Relaxed structures: Fm-3m PbTe(110) on P63/mmc MnTe(11-20)

3 cells of PbTe(110) on 2 of MnTe(11-20), with [001] along [0001]; the film is strained by +3.2% and +1.0% in the plane and −2.3% along its normal. The learned potential PET-MAD placed the film on the substrate, for up to three pairs of terminations. DFT then relaxed up to 6 Å on each side of the interface, with the rest of the substrate held and the rest of the film rigid, and the same atoms of each slab alone.

The strained slab of Fm-3m PbTe(110) alone (30 Pb and 30 Te atoms), relaxed in r2SCAN+rVV10:
60
Lattice="6.5714 0 0 0 14.2466 0 0 0 33.6" pbc="T T F"
Te 3.03 3.332 6.659
Te 3.032 8.091 6.676
Te 3.039 12.831 6.658
Pb 0.028 3.335 6.828
Pb 0.035 8.096 6.826
Pb 0.033 12.837 6.823
Pb 3.106 0.957 8.712
Pb 3.104 5.697 8.718
Pb 3.108 10.465 8.723
Te 6.368 0.96 8.823
Te 6.367 5.707 8.822
Te 6.368 10.459 8.824
Te 3.111 3.337 11.185
Pb 6.397 3.337 11.185
Te 3.111 8.086 11.185
Pb 6.397 8.086 11.185
Te 3.111 12.835 11.185
Pb 6.397 12.835 11.185
Pb 3.111 0.962 13.433
Te 6.397 0.962 13.433
Pb 3.111 5.711 13.433
Te 6.397 5.711 13.433
Pb 3.111 10.46 13.433
Te 6.397 10.46 13.433
Te 3.111 3.337 15.681
Pb 6.397 3.337 15.681
Te 3.111 8.086 15.681
Pb 6.397 8.086 15.681
Te 3.111 12.835 15.681
Pb 6.397 12.835 15.681
Pb 3.111 0.962 17.929
Te 6.397 0.962 17.929
Pb 3.111 5.711 17.929
Te 6.397 5.711 17.929
Pb 3.111 10.46 17.929
Te 6.397 10.46 17.929
Te 3.111 3.337 20.177
Pb 6.397 3.337 20.177
Te 3.111 8.086 20.177
Pb 6.397 8.086 20.177
Te 3.111 12.835 20.177
Pb 6.397 12.835 20.177
Pb 3.111 0.962 22.425
Te 6.397 0.962 22.425
Pb 3.111 5.711 22.425
Te 6.397 5.711 22.425
Pb 3.111 10.46 22.425
Te 6.397 10.46 22.425
Te 3.075 3.333 24.776
Te 3.075 8.082 24.776
Te 3.075 12.831 24.776
Pb 6.389 3.331 24.884
Pb 6.389 8.08 24.884
Pb 6.389 12.829 24.884
Pb 3.333 0.962 26.775
Pb 3.333 5.711 26.775
Pb 3.333 10.46 26.775
Te 6.325 0.958 26.942
Te 6.325 5.707 26.942
Te 6.325 10.456 26.942
